Relaxed surfaces of Ti2Mo2C3 (C2/m)

Miller indices refer to the conventional cell with roughly a = 10.1 Å, b = 3.1 Å, c = 5.3 Å, beta = 101.5°. A slab's termination, or an adsorbate's site, needn't be the most stable one. Unless it was free, the lattice is the bulk crystal's, which may come from another functional.

A (31-1) slab (12 C, 8 Mo and 8 Ti atoms), relaxed in r2SCAN:
28
Lattice="6.0877 0 0 2.9348 6.0236 0 0 0 21.3355" pbc="T T F"
C 0.018 0.002 7.312
C 6.029 3.041 7.339
C 2.987 2.959 7.354
Ti 4.577 1.531 7.506
Ti 4.453 4.48 7.508
Mo 1.374 1.574 7.563
Mo 7.672 4.424 7.58
Mo 6.016 3.037 9.504
Ti 0.03 0.009 9.62
C 4.565 1.511 9.576
Ti 3.025 3.016 9.635
C 4.503 4.507 9.571
C 7.579 4.532 9.599
Mo 6.034 6.015 9.662
C 0.026 0.004 11.736
Ti 4.58 1.52 11.7
Mo 4.506 4.545 11.674
Ti 7.575 4.527 11.715
C 3.102 0.029 11.765
Mo 1.589 1.499 11.831
C 3.04 3.026 11.76
Ti 3.152 0.056 13.828
Mo 6.021 0.113 13.756
Ti 3.028 3.005 13.83
Mo 6.23 2.962 13.772
C 1.576 1.495 13.997
C 4.618 1.577 13.981
C 7.587 4.534 14.024

A (31-1) slab with CO added as an adsorbate (13 C, 8 Mo, 1 O and 8 Ti atoms), relaxed in r2SCAN with the first 14 atoms held:
30
Lattice="6.0877 0 0 2.9348 6.0236 0 0 0 21.3355" pbc="T T F"
C 0.018 0.002 6.062
C 2.987 2.959 6.104
C 6.029 3.041 6.089
Ti 4.577 1.531 6.256
Mo 1.374 1.574 6.313
Mo 7.672 4.424 6.33
Ti 4.453 4.48 6.258
C 4.565 1.511 8.326
Mo 6.016 3.037 8.254
C 4.503 4.507 8.321
C 7.579 4.532 8.349
Ti 0.03 0.009 8.37
Ti 3.025 3.016 8.385
Mo 6.034 6.015 8.412
Ti 4.569 1.52 10.444
C 3.095 0.038 10.5
C 3.029 3.018 10.52
Mo 4.495 4.538 10.465
Ti 7.574 4.524 10.452
C 2.955 6.021 10.508
Mo 1.566 1.503 10.571
Ti 3.135 0.016 12.543
Mo 6.164 3.039 12.539
Mo 6.06 0.085 12.551
Ti 3.06 3.014 12.605
C 1.586 1.519 12.717
C 4.644 1.506 12.732
C 7.55 4.522 12.65
C 4.657 4.481 12.931
O 3.748 4.561 13.906

A (31-1) slab with CO added as an adsorbate (13 C, 8 Mo, 1 O and 8 Ti atoms), relaxed in r2SCAN with the first 14 atoms held:
30
Lattice="6.0877 0 0 2.9348 6.0236 0 0 0 21.3355" pbc="T T F"
C 0.018 0.002 6.062
C 2.987 2.959 6.104
C 6.029 3.041 6.089
Ti 4.577 1.531 6.256
Mo 1.374 1.574 6.313
Mo 7.672 4.424 6.33
Ti 4.453 4.48 6.258
C 4.565 1.511 8.326
Mo 6.016 3.037 8.254
C 4.503 4.507 8.321
C 7.579 4.532 8.349
Ti 0.03 0.009 8.37
Ti 3.025 3.016 8.385
Mo 6.034 6.015 8.412
Ti 4.571 1.524 10.443
C 0.02 0.001 10.512
C 3.095 0.044 10.511
C 3.027 3.031 10.501
Ti 7.566 4.531 10.468
Mo 4.503 4.556 10.457
Mo 1.564 1.506 10.552
Ti 3.035 2.989 12.539
Mo 6.149 3.048 12.518
Ti 3.115 0.005 12.615
Mo 6.051 0.085 12.554
C 1.544 1.563 12.646
C 4.619 1.479 12.672
C 7.592 4.524 12.762
C 4.602 4.417 12.956
O 4.494 5.324 13.919
